Relaxed structures from a DFT study of an adlayer of PhMe on Mo(110)

They can include metastable forms and reference structures, such as a clean host or a free molecule. Learned potentials proposed many of the starting structures, and made any amorphous part.

A slab (C7H8Mo100), relaxed in rev-vdW-DF2 with the first 50 atoms held:
115
Lattice="13.6343 0 0 -4.5448 12.8545 0 0 0 25" pbc="T T F"
Mo 0 0 6
Mo 2.727 0 6
Mo 5.454 0 6
Mo 8.181 0 6
Mo 10.907 0 6
Mo -0.909 2.571 6
Mo 1.818 2.571 6
Mo 4.545 2.571 6
Mo 7.272 2.571 6
Mo 9.998 2.571 6
Mo -1.818 5.142 6
Mo 0.909 5.142 6
Mo 3.636 5.142 6
Mo 6.363 5.142 6
Mo 9.089 5.142 6
Mo -2.727 7.713 6
Mo 0 7.713 6
Mo 2.727 7.713 6
Mo 5.454 7.713 6
Mo 8.181 7.713 6
Mo -3.636 10.284 6
Mo -0.909 10.284 6
Mo 1.818 10.284 6
Mo 4.545 10.284 6
Mo 7.272 10.284 6
Mo 0.909 1.286 8.226
Mo 3.636 1.286 8.226
Mo 6.363 1.286 8.226
Mo 9.089 1.286 8.226
Mo 11.816 1.286 8.226
Mo 0 3.856 8.226
Mo 2.727 3.856 8.226
Mo 5.454 3.856 8.226
Mo 8.181 3.856 8.226
Mo 10.907 3.856 8.226
Mo -0.909 6.427 8.226
Mo 1.818 6.427 8.226
Mo 4.545 6.427 8.226
Mo 7.272 6.427 8.226
Mo 9.999 6.427 8.226
Mo -1.818 8.998 8.226
Mo 0.909 8.998 8.226
Mo 3.636 8.998 8.226
Mo 6.363 8.998 8.226
Mo 9.089 8.998 8.226
Mo -2.727 11.569 8.226
Mo 0 11.569 8.226
Mo 2.727 11.569 8.226
Mo 5.454 11.569 8.226
Mo 8.181 11.569 8.226
Mo 4.549 2.571 10.45
Mo 6.364 5.138 10.45
Mo 11.815 5.133 10.444
Mo 0.003 7.707 10.44
Mo 1.825 10.288 10.442
Mo 9.992 10.287 10.443
Mo 0 0.001 10.457
Mo 10.907 0 10.461
Mo -0.9 2.573 10.467
Mo 1.824 2.569 10.454
Mo 7.272 2.569 10.46
Mo 10.002 2.572 10.461
Mo 0.894 5.144 10.456
Mo 9.092 5.146 10.459
Mo 3.621 5.152 10.465
Mo -2.717 7.708 10.466
Mo 2.719 7.727 10.457
Mo 5.457 7.707 10.455
Mo 8.181 7.714 10.452
Mo -0.9 10.274 10.467
Mo 4.547 10.273 10.466
Mo 7.27 10.283 10.456
Mo -1.819 12.853 10.452
Mo 0.904 12.851 10.46
Mo 3.637 12.85 10.463
Mo 0.914 1.274 12.599
Mo 3.64 1.286 12.6
Mo 6.367 1.292 12.596
Mo 9.092 1.283 12.607
Mo 11.814 1.28 12.598
Mo 0.015 3.838 12.583
Mo 2.749 3.828 12.58
Mo 5.468 3.846 12.6
Mo 8.178 3.851 12.597
Mo 10.902 3.853 12.581
Mo 4.579 6.412 12.579
Mo 7.273 6.422 12.601
Mo 9.983 6.424 12.581
Mo -1.873 9.043 12.6
Mo 3.659 8.987 12.59
Mo 6.376 8.995 12.6
Mo 9.085 8.997 12.597
Mo -2.729 11.573 12.595
Mo -0.003 11.588 12.587
Mo 2.732 11.575 12.574
Mo 5.46 11.57 12.598
Mo 8.179 11.57 12.597
Mo -0.892 6.427 12.677
Mo 1.85 6.402 12.733
Mo 0.904 8.986 12.681
C -0.645 8.243 14.581
C 1.795 8.024 14.828
H -1.53 8.87 14.846
C 0.345 5.995 14.902
C 1.669 6.577 14.927
C -0.823 6.816 14.863
C 0.645 8.894 14.865
H 0.245 4.961 15.249
H 2.75 8.449 15.167
H -1.749 6.463 15.322
H -0.099 10.876 15.348
H 2.48 6.011 15.39
H 1.656 10.664 15.596
C 0.68 10.163 15.679
H 0.493 9.944 16.748

A slab (C7H8Mo100), relaxed in rev-vdW-DF2 with the first 50 atoms held:
115
Lattice="13.6343 0 0 -4.5448 12.8545 0 0 0 25" pbc="T T F"
Mo 0 0 6
Mo 2.727 0 6
Mo 5.454 0 6
Mo 8.181 0 6
Mo 10.907 0 6
Mo -0.909 2.571 6
Mo 1.818 2.571 6
Mo 4.545 2.571 6
Mo 7.272 2.571 6
Mo 9.998 2.571 6
Mo -1.818 5.142 6
Mo 0.909 5.142 6
Mo 3.636 5.142 6
Mo 6.363 5.142 6
Mo 9.089 5.142 6
Mo -2.727 7.713 6
Mo 0 7.713 6
Mo 2.727 7.713 6
Mo 5.454 7.713 6
Mo 8.181 7.713 6
Mo -3.636 10.284 6
Mo -0.909 10.284 6
Mo 1.818 10.284 6
Mo 4.545 10.284 6
Mo 7.272 10.284 6
Mo 0.909 1.286 8.226
Mo 3.636 1.286 8.226
Mo 6.363 1.286 8.226
Mo 9.089 1.286 8.226
Mo 11.816 1.286 8.226
Mo 0 3.856 8.226
Mo 2.727 3.856 8.226
Mo 5.454 3.856 8.226
Mo 8.181 3.856 8.226
Mo 10.907 3.856 8.226
Mo -0.909 6.427 8.226
Mo 1.818 6.427 8.226
Mo 4.545 6.427 8.226
Mo 7.272 6.427 8.226
Mo 9.999 6.427 8.226
Mo -1.818 8.998 8.226
Mo 0.909 8.998 8.226
Mo 3.636 8.998 8.226
Mo 6.363 8.998 8.226
Mo 9.089 8.998 8.226
Mo -2.727 11.569 8.226
Mo 0 11.569 8.226
Mo 2.727 11.569 8.226
Mo 5.454 11.569 8.226
Mo 8.181 11.569 8.226
Mo 4.553 2.575 10.443
Mo 12.721 2.574 10.445
Mo 2.731 7.713 10.45
Mo 4.546 10.28 10.45
Mo 9.998 10.275 10.443
Mo -1.813 12.85 10.439
Mo 5.447 0.016 10.453
Mo 10.909 0.002 10.452
Mo 1.825 2.563 10.465
Mo 7.275 2.562 10.467
Mo 9.998 2.57 10.458
Mo -1.817 5.143 10.458
Mo 0.908 5.141 10.452
Mo 3.633 5.138 10.458
Mo 6.363 5.138 10.461
Mo 9.09 5.142 10.461
Mo -2.718 7.713 10.467
Mo 0.007 7.711 10.457
Mo 5.456 7.712 10.459
Mo 8.184 7.713 10.461
Mo -0.925 10.284 10.452
Mo 1.801 10.296 10.467
Mo 7.275 10.288 10.459
Mo 3.64 12.849 10.457
Mo -4.535 12.85 10.466
Mo 0.857 1.326 12.605
Mo 6.385 1.273 12.586
Mo 9.102 1.283 12.6
Mo 11.814 1.283 12.597
Mo 0.002 3.86 12.597
Mo 2.726 3.877 12.581
Mo 5.455 3.863 12.579
Mo 8.185 3.859 12.598
Mo 10.907 3.857 12.597
Mo -0.902 6.416 12.6
Mo 1.824 6.428 12.6
Mo 4.55 6.433 12.597
Mo 7.274 6.426 12.607
Mo 9.998 6.423 12.598
Mo -1.799 8.982 12.585
Mo 0.934 8.972 12.582
Mo 3.652 8.987 12.598
Mo 6.36 8.992 12.597
Mo 9.084 8.996 12.58
Mo 2.761 11.553 12.582
Mo 5.456 11.563 12.6
Mo 8.164 11.565 12.582
Mo 3.637 1.272 12.672
Mo 0.029 11.549 12.737
Mo -2.711 11.573 12.672
C 2.068 0.491 14.619
C 4.527 0.269 14.817
C -1.454 11.098 14.834
H 1.186 1.116 14.886
C 3.365 1.113 14.856
C -0.107 11.665 14.921
C -2.634 11.915 14.857
H 5.476 0.708 15.156
H -1.554 10.06 15.179
H 3.426 2.1 15.319
H -3.545 11.536 15.325
H 0.912 9.859 15.569
H 1.94 11.31 15.553
C 0.921 10.944 15.765
H 0.718 11.1 16.841

A slab (C7H8Mo100), relaxed in rev-vdW-DF2 with the first 50 atoms held:
115
Lattice="13.6343 0 0 -4.5448 12.8545 0 0 0 25" pbc="T T F"
Mo 0 0 6
Mo 2.727 0 6
Mo 5.454 0 6
Mo 8.181 0 6
Mo 10.907 0 6
Mo -0.909 2.571 6
Mo 1.818 2.571 6
Mo 4.545 2.571 6
Mo 7.272 2.571 6
Mo 9.998 2.571 6
Mo -1.818 5.142 6
Mo 0.909 5.142 6
Mo 3.636 5.142 6
Mo 6.363 5.142 6
Mo 9.089 5.142 6
Mo -2.727 7.713 6
Mo 0 7.713 6
Mo 2.727 7.713 6
Mo 5.454 7.713 6
Mo 8.181 7.713 6
Mo -3.636 10.284 6
Mo -0.909 10.284 6
Mo 1.818 10.284 6
Mo 4.545 10.284 6
Mo 7.272 10.284 6
Mo 0.909 1.286 8.226
Mo 3.636 1.286 8.226
Mo 6.363 1.286 8.226
Mo 9.089 1.286 8.226
Mo 11.816 1.286 8.226
Mo 0 3.856 8.226
Mo 2.727 3.856 8.226
Mo 5.454 3.856 8.226
Mo 8.181 3.856 8.226
Mo 10.907 3.856 8.226
Mo -0.909 6.427 8.226
Mo 1.818 6.427 8.226
Mo 4.545 6.427 8.226
Mo 7.272 6.427 8.226
Mo 9.999 6.427 8.226
Mo -1.818 8.998 8.226
Mo 0.909 8.998 8.226
Mo 3.636 8.998 8.226
Mo 6.363 8.998 8.226
Mo 9.089 8.998 8.226
Mo -2.727 11.569 8.226
Mo 0 11.569 8.226
Mo 2.727 11.569 8.226
Mo 5.454 11.569 8.226
Mo 8.181 11.569 8.226
Mo -0.904 2.567 10.439
Mo 0.917 5.146 10.443
Mo 9.085 5.145 10.445
Mo -0.905 10.283 10.45
Mo 6.361 12.846 10.443
Mo 0.91 12.851 10.45
Mo 2.71 0.012 10.467
Mo 8.183 0.004 10.458
Mo 13.618 0.001 10.453
Mo 1.811 2.586 10.453
Mo 4.549 2.565 10.457
Mo 7.272 2.573 10.452
Mo 10.008 2.567 10.465
Mo -1.811 5.134 10.466
Mo 3.638 5.133 10.467
Mo 6.362 5.141 10.458
Mo -0.003 7.708 10.459
Mo 2.727 7.709 10.461
Mo 5.454 7.713 10.461
Mo 8.181 7.714 10.458
Mo 10.906 7.711 10.452
Mo -3.629 10.282 10.457
Mo 1.819 10.282 10.459
Mo 4.548 10.284 10.461
Mo 7.28 10.284 10.467
Mo 3.669 1.27 12.582
Mo 6.364 1.28 12.6
Mo 9.07 1.28 12.581
Mo 2.748 3.844 12.585
Mo 5.466 3.854 12.6
Mo 8.178 3.854 12.597
Mo 10.853 3.894 12.605
Mo -0.91 6.446 12.582
Mo 1.818 6.433 12.579
Mo 4.549 6.429 12.598
Mo 7.271 6.428 12.597
Mo 10 6.431 12.597
Mo -1.812 8.998 12.6
Mo 0.914 9.003 12.597
Mo 3.638 8.996 12.607
Mo 6.362 8.993 12.598
Mo 9.096 8.987 12.6
Mo -2.7 11.543 12.582
Mo 0.016 11.558 12.598
Mo 2.723 11.562 12.597
Mo 5.447 11.566 12.579
Mo 8.199 11.553 12.585
Mo 0.936 1.265 12.738
Mo 11.829 1.289 12.671
Mo 0.001 3.84 12.674
C 12.051 3.042 14.618
C 13.072 0.794 14.824
C 0.875 2.819 14.829
C 0.784 1.361 14.922
C 11.891 1.613 14.854
C -0.286 3.664 14.858
H 11.169 3.668 14.885
H 1.823 3.256 15.173
H 8.426 12.609 15.165
H 10.98 1.232 15.319
H -0.228 4.649 15.326
H 2.828 0.999 15.563
H -2.745 12.403 15.558
C 1.808 0.632 15.765
H 1.598 0.777 16.841

A slab (C7H8Mo100), relaxed in rev-vdW-DF2 with the first 50 atoms held:
115
Lattice="13.6343 0 0 -4.5448 12.8545 0 0 0 25" pbc="T T F"
Mo 0 0 6
Mo 2.727 0 6
Mo 5.454 0 6
Mo 8.181 0 6
Mo 10.907 0 6
Mo -0.909 2.571 6
Mo 1.818 2.571 6
Mo 4.545 2.571 6
Mo 7.272 2.571 6
Mo 9.998 2.571 6
Mo -1.818 5.142 6
Mo 0.909 5.142 6
Mo 3.636 5.142 6
Mo 6.363 5.142 6
Mo 9.089 5.142 6
Mo -2.727 7.713 6
Mo 0 7.713 6
Mo 2.727 7.713 6
Mo 5.454 7.713 6
Mo 8.181 7.713 6
Mo -3.636 10.284 6
Mo -0.909 10.284 6
Mo 1.818 10.284 6
Mo 4.545 10.284 6
Mo 7.272 10.284 6
Mo 0.909 1.286 8.226
Mo 3.636 1.286 8.226
Mo 6.363 1.286 8.226
Mo 9.089 1.286 8.226
Mo 11.816 1.286 8.226
Mo 0 3.856 8.226
Mo 2.727 3.856 8.226
Mo 5.454 3.856 8.226
Mo 8.181 3.856 8.226
Mo 10.907 3.856 8.226
Mo -0.909 6.427 8.226
Mo 1.818 6.427 8.226
Mo 4.545 6.427 8.226
Mo 7.272 6.427 8.226
Mo 9.999 6.427 8.226
Mo -1.818 8.998 8.226
Mo 0.909 8.998 8.226
Mo 3.636 8.998 8.226
Mo 6.363 8.998 8.226
Mo 9.089 8.998 8.226
Mo -2.727 11.569 8.226
Mo 0 11.569 8.226
Mo 2.727 11.569 8.226
Mo 5.454 11.569 8.226
Mo 8.181 11.569 8.226
Mo 4.539 2.574 10.443
Mo 10.006 2.575 10.442
Mo 8.185 7.713 10.45
Mo -3.634 10.28 10.449
Mo 1.817 10.275 10.444
Mo 3.639 12.848 10.44
Mo 2.728 0.002 10.452
Mo 10.9 0.015 10.457
Mo -0.906 2.561 10.466
Mo 1.817 2.57 10.456
Mo 7.281 2.561 10.467
Mo -1.817 5.138 10.463
Mo 0.909 5.142 10.461
Mo 3.636 5.143 10.457
Mo 6.361 5.14 10.452
Mo 9.085 5.138 10.459
Mo -2.726 7.711 10.46
Mo 0.004 7.713 10.461
Mo 2.736 7.715 10.467
Mo 5.46 7.711 10.454
Mo -0.906 10.288 10.459
Mo 4.53 10.286 10.456
Mo 7.257 10.294 10.465
Mo -4.541 12.849 10.455
Mo 0.919 12.85 10.466
Mo 0.923 1.283 12.6
Mo 3.631 1.284 12.597
Mo 6.309 1.331 12.6
Mo 11.84 1.275 12.589
Mo 0.007 3.858 12.598
Mo 2.726 3.857 12.597
Mo 5.452 3.861 12.595
Mo 8.178 3.876 12.586
Mo 10.912 3.862 12.574
Mo -0.907 6.425 12.607
Mo 1.816 6.423 12.598
Mo 4.55 6.416 12.599
Mo 7.276 6.428 12.6
Mo 10.003 6.434 12.596
Mo -1.821 8.993 12.596
Mo 0.903 8.995 12.581
Mo 3.652 8.98 12.584
Mo 6.385 8.97 12.58
Mo 9.104 8.988 12.6
Mo -2.725 11.564 12.601
Mo -0.015 11.566 12.581
Mo 8.215 11.554 12.579
Mo 9.085 1.273 12.681
Mo 5.487 11.545 12.733
Mo 2.744 11.569 12.676
C 7.537 0.531 14.583
C 9.976 0.312 14.83
H 6.651 1.158 14.848
C 8.826 1.182 14.865
C 3.982 11.138 14.902
C 5.306 11.72 14.927
C 2.814 11.958 14.864
H 10.931 0.738 15.169
H 3.882 10.103 15.249
H 8.084 3.165 15.346
H 1.888 11.605 15.323
H 6.118 11.154 15.389
H 9.839 2.953 15.594
C 8.862 2.453 15.678
H 8.676 2.236 16.747

A slab (C7H8Mo100), relaxed in rev-vdW-DF2 with the first 50 atoms held:
115
Lattice="13.6343 0 0 -4.5448 12.8545 0 0 0 25" pbc="T T F"
Mo 0 0 6
Mo 2.727 0 6
Mo 5.454 0 6
Mo 8.181 0 6
Mo 10.907 0 6
Mo -0.909 2.571 6
Mo 1.818 2.571 6
Mo 4.545 2.571 6
Mo 7.272 2.571 6
Mo 9.998 2.571 6
Mo -1.818 5.142 6
Mo 0.909 5.142 6
Mo 3.636 5.142 6
Mo 6.363 5.142 6
Mo 9.089 5.142 6
Mo -2.727 7.713 6
Mo 0 7.713 6
Mo 2.727 7.713 6
Mo 5.454 7.713 6
Mo 8.181 7.713 6
Mo -3.636 10.284 6
Mo -0.909 10.284 6
Mo 1.818 10.284 6
Mo 4.545 10.284 6
Mo 7.272 10.284 6
Mo 0.909 1.286 8.226
Mo 3.636 1.286 8.226
Mo 6.363 1.286 8.226
Mo 9.089 1.286 8.226
Mo 11.816 1.286 8.226
Mo 0 3.856 8.226
Mo 2.727 3.856 8.226
Mo 5.454 3.856 8.226
Mo 8.181 3.856 8.226
Mo 10.907 3.856 8.226
Mo -0.909 6.427 8.226
Mo 1.818 6.427 8.226
Mo 4.545 6.427 8.226
Mo 7.272 6.427 8.226
Mo 9.999 6.427 8.226
Mo -1.818 8.998 8.226
Mo 0.909 8.998 8.226
Mo 3.636 8.998 8.226
Mo 6.363 8.998 8.226
Mo 9.089 8.998 8.226
Mo -2.727 11.569 8.226
Mo 0 11.569 8.226
Mo 2.727 11.569 8.226
Mo 5.454 11.569 8.226
Mo 8.181 11.569 8.226
Mo 4.539 2.574 10.443
Mo 10.006 2.575 10.443
Mo 8.184 7.713 10.45
Mo -3.634 10.28 10.449
Mo 1.817 10.275 10.443
Mo 3.639 12.848 10.441
Mo 2.728 0.002 10.452
Mo 10.9 0.015 10.458
Mo -0.906 2.561 10.466
Mo 1.817 2.57 10.456
Mo 7.281 2.561 10.467
Mo -1.817 5.138 10.463
Mo 0.909 5.142 10.461
Mo 3.636 5.143 10.457
Mo 6.361 5.14 10.452
Mo 9.085 5.138 10.46
Mo -2.726 7.711 10.46
Mo 0.003 7.713 10.461
Mo 2.736 7.715 10.467
Mo 5.46 7.711 10.454
Mo -0.906 10.288 10.459
Mo 4.531 10.286 10.456
Mo 7.257 10.294 10.465
Mo -4.541 12.849 10.455
Mo 0.918 12.85 10.466
Mo 0.923 1.283 12.599
Mo 3.631 1.284 12.597
Mo 6.309 1.332 12.601
Mo 11.841 1.275 12.589
Mo 0.007 3.858 12.598
Mo 2.726 3.857 12.597
Mo 5.452 3.861 12.595
Mo 8.178 3.876 12.586
Mo 10.912 3.862 12.574
Mo -0.907 6.425 12.607
Mo 1.816 6.423 12.598
Mo 4.55 6.416 12.599
Mo 7.276 6.428 12.6
Mo 10.003 6.434 12.596
Mo -1.821 8.993 12.596
Mo 0.903 8.995 12.581
Mo 3.651 8.981 12.584
Mo 6.384 8.97 12.58
Mo 9.104 8.988 12.6
Mo -2.725 11.564 12.601
Mo -0.015 11.566 12.581
Mo 8.215 11.554 12.579
Mo 9.085 1.272 12.682
Mo 5.487 11.544 12.735
Mo 2.742 11.568 12.674
C 7.538 0.537 14.582
C 9.975 0.305 14.833
H 6.655 1.169 14.847
C 8.829 1.181 14.867
C 3.971 11.138 14.901
C 5.298 11.713 14.928
C 2.808 11.964 14.862
H 10.932 0.726 15.171
H 3.865 10.104 15.248
H 8.1 3.17 15.347
H 1.88 11.617 15.321
H 6.107 11.144 15.39
H 9.852 2.945 15.598
C 8.872 2.451 15.68
H 8.682 2.235 16.748

A slab (C14H16Mo100), relaxed in rev-vdW-DF2 with the first 50 atoms held:
130
Lattice="13.6343 0 0 -4.5448 12.8545 0 0 0 25" pbc="T T F"
Mo 0 0 6
Mo 2.727 0 6
Mo 5.454 0 6
Mo 8.181 0 6
Mo 10.907 0 6
Mo -0.909 2.571 6
Mo 1.818 2.571 6
Mo 4.545 2.571 6
Mo 7.272 2.571 6
Mo 9.998 2.571 6
Mo -1.818 5.142 6
Mo 0.909 5.142 6
Mo 3.636 5.142 6
Mo 6.363 5.142 6
Mo 9.089 5.142 6
Mo -2.727 7.713 6
Mo 0 7.713 6
Mo 2.727 7.713 6
Mo 5.454 7.713 6
Mo 8.181 7.713 6
Mo -3.636 10.284 6
Mo -0.909 10.284 6
Mo 1.818 10.284 6
Mo 4.545 10.284 6
Mo 7.272 10.284 6
Mo 0.909 1.286 8.226
Mo 3.636 1.286 8.226
Mo 6.363 1.286 8.226
Mo 9.089 1.286 8.226
Mo 11.816 1.286 8.226
Mo 0 3.856 8.226
Mo 2.727 3.856 8.226
Mo 5.454 3.856 8.226
Mo 8.181 3.856 8.226
Mo 10.907 3.856 8.226
Mo -0.909 6.427 8.226
Mo 1.818 6.427 8.226
Mo 4.545 6.427 8.226
Mo 7.272 6.427 8.226
Mo 9.999 6.427 8.226
Mo -1.818 8.998 8.226
Mo 0.909 8.998 8.226
Mo 3.636 8.998 8.226
Mo 6.363 8.998 8.226
Mo 9.089 8.998 8.226
Mo -2.727 11.569 8.226
Mo 0 11.569 8.226
Mo 2.727 11.569 8.226
Mo 5.454 11.569 8.226
Mo 8.181 11.569 8.226
Mo 1.819 2.576 10.442
Mo 7.272 2.571 10.443
Mo 0.003 7.707 10.44
Mo 5.449 7.71 10.443
Mo 9.991 10.288 10.444
Mo 2.724 0.007 10.458
Mo 8.17 0 10.467
Mo 10.903 0.003 10.453
Mo 13.632 0.001 10.453
Mo -0.894 2.567 10.456
Mo 4.557 2.563 10.456
Mo 9.992 2.582 10.467
Mo 0.899 5.146 10.454
Mo 3.629 5.146 10.459
Mo 6.376 5.131 10.457
Mo 9.091 5.143 10.454
Mo 11.818 5.129 10.452
Mo -2.723 7.703 10.471
Mo 2.719 7.723 10.456
Mo 8.174 7.714 10.457
Mo -0.898 10.28 10.47
Mo 1.831 10.289 10.451
Mo 4.555 10.27 10.455
Mo 7.271 10.286 10.453
Mo 0.906 12.853 10.453
Mo 2.741 11.526 12.55
Mo 0.903 1.274 12.61
Mo 3.588 1.281 12.566
Mo 9.119 1.272 12.65
Mo 11.833 1.277 12.588
Mo 0.024 3.839 12.589
Mo 2.73 3.83 12.57
Mo 10.954 3.865 12.557
Mo 4.571 6.429 12.569
Mo 9.992 6.435 12.574
Mo 7.261 6.475 12.564
Mo -1.876 9.048 12.61
Mo 3.663 8.979 12.594
Mo 6.374 9.007 12.611
Mo 9.089 9.013 12.599
Mo -2.74 11.566 12.598
Mo -0.011 11.58 12.578
Mo 5.472 11.556 12.588
Mo 8.188 11.564 12.61
Mo 6.353 1.269 12.71
Mo 5.454 3.864 12.652
Mo 8.19 3.863 12.726
Mo -0.884 6.434 12.68
Mo 1.844 6.409 12.749
Mo 0.903 8.987 12.68
C -0.648 8.271 14.583
C 7.869 1.253 14.778
C 8.71 2.446 14.761
C 5.85 2.683 14.779
C 6.696 3.874 14.768
C 1.793 8.051 14.828
H -1.535 8.899 14.845
C 6.442 1.377 14.929
C 8.134 3.766 14.939
C 0.341 6.022 14.909
C 1.667 6.603 14.936
C -0.827 6.843 14.867
C 0.642 8.922 14.862
H 8.32 0.321 15.129
H 9.738 2.332 15.124
H 4.822 2.793 15.134
H 6.25 4.804 15.136
H 2.749 8.479 15.163
H 0.24 4.989 15.258
H -1.752 6.497 15.332
H -0.099 10.908 15.329
H 5.88 0.586 15.425
H 2.476 6.041 15.408
H 9.938 4.747 15.607
H 8.498 5.797 15.6
H 1.66 10.691 15.58
C 0.679 10.196 15.668
C 8.853 4.773 15.802
H 0.491 9.989 16.739
H 8.69 4.554 16.874

A slab (C14H16Mo100), relaxed in rev-vdW-DF2 with the first 50 atoms held:
130
Lattice="13.6343 0 0 -4.5448 12.8545 0 0 0 25" pbc="T T F"
Mo 0 0 6
Mo 2.727 0 6
Mo 5.454 0 6
Mo 8.181 0 6
Mo 10.907 0 6
Mo -0.909 2.571 6
Mo 1.818 2.571 6
Mo 4.545 2.571 6
Mo 7.272 2.571 6
Mo 9.998 2.571 6
Mo -1.818 5.142 6
Mo 0.909 5.142 6
Mo 3.636 5.142 6
Mo 6.363 5.142 6
Mo 9.089 5.142 6
Mo -2.727 7.713 6
Mo 0 7.713 6
Mo 2.727 7.713 6
Mo 5.454 7.713 6
Mo 8.181 7.713 6
Mo -3.636 10.284 6
Mo -0.909 10.284 6
Mo 1.818 10.284 6
Mo 4.545 10.284 6
Mo 7.272 10.284 6
Mo 0.909 1.286 8.226
Mo 3.636 1.286 8.226
Mo 6.363 1.286 8.226
Mo 9.089 1.286 8.226
Mo 11.816 1.286 8.226
Mo 0 3.856 8.226
Mo 2.727 3.856 8.226
Mo 5.454 3.856 8.226
Mo 8.181 3.856 8.226
Mo 10.907 3.856 8.226
Mo -0.909 6.427 8.226
Mo 1.818 6.427 8.226
Mo 4.545 6.427 8.226
Mo 7.272 6.427 8.226
Mo 9.999 6.427 8.226
Mo -1.818 8.998 8.226
Mo 0.909 8.998 8.226
Mo 3.636 8.998 8.226
Mo 6.363 8.998 8.226
Mo 9.089 8.998 8.226
Mo -2.727 11.569 8.226
Mo 0 11.569 8.226
Mo 2.727 11.569 8.226
Mo 5.454 11.569 8.226
Mo 8.181 11.569 8.226
Mo -0.908 2.567 10.438
Mo 0.909 5.142 10.434
Mo 6.367 5.138 10.445
Mo 9.085 5.146 10.445
Mo 2.726 7.717 10.438
Mo -3.63 10.286 10.447
Mo 4.551 10.294 10.447
Mo 6.356 12.844 10.447
Mo 0.903 12.852 10.447
Mo 2.706 0.012 10.459
Mo 8.175 0.004 10.47
Mo 13.615 0.001 10.451
Mo 1.812 2.592 10.456
Mo 4.55 2.566 10.451
Mo 7.272 2.572 10.454
Mo 10.006 2.567 10.469
Mo -1.81 5.141 10.477
Mo 3.627 5.142 10.477
Mo 0.006 7.692 10.456
Mo 5.446 7.717 10.469
Mo 8.18 7.712 10.454
Mo 10.902 7.718 10.451
Mo -0.888 10.272 10.459
Mo 1.837 10.283 10.451
Mo 7.277 10.279 10.47
Mo 3.668 1.27 12.585
Mo 6.361 1.292 12.61
Mo 9.07 1.287 12.587
Mo 2.756 3.819 12.582
Mo 5.466 3.853 12.605
Mo 8.177 3.854 12.604
Mo 10.854 3.901 12.609
Mo 4.598 6.382 12.609
Mo 7.275 6.43 12.604
Mo 9.986 6.431 12.605
Mo -0.938 6.464 12.582
Mo -1.85 9.014 12.585
Mo 6.382 8.996 12.587
Mo 9.092 8.991 12.61
Mo -2.717 11.553 12.583
Mo -0.009 11.585 12.583
Mo 2.705 11.58 12.586
Mo 5.454 11.569 12.573
Mo 8.202 11.558 12.586
Mo 0.933 1.263 12.739
Mo 11.829 1.29 12.681
Mo 0.001 3.836 12.659
Mo 1.817 6.447 12.66
Mo 0.885 9.021 12.739
Mo 3.623 8.994 12.68
C 12.07 3.066 14.616
C 3.379 7.215 14.616
C 13.082 0.815 14.831
C 0.895 2.832 14.801
C -0.262 3.687 14.842
C 2.078 6.594 14.843
C 0.92 7.449 14.8
C 2.368 9.466 14.832
C 0.8 1.373 14.917
C 11.906 1.639 14.863
H 11.193 3.697 14.885
H 4.257 6.584 14.885
C 3.544 8.642 14.863
C 1.016 8.908 14.917
H 1.851 3.258 15.14
H -0.036 7.022 15.138
H 2.472 10.503 15.18
H 8.433 12.632 15.178
H 10.993 1.266 15.332
H -0.204 4.66 15.334
H 2.019 5.62 15.333
H 4.456 9.014 15.333
H 2.838 1.014 15.573
H -1.023 9.267 15.571
H 0.013 10.711 15.586
H -2.742 12.423 15.584
C 1.815 0.654 15.778
C 0 9.625 15.778
H 1.6 0.816 16.852
H 0.213 9.462 16.851
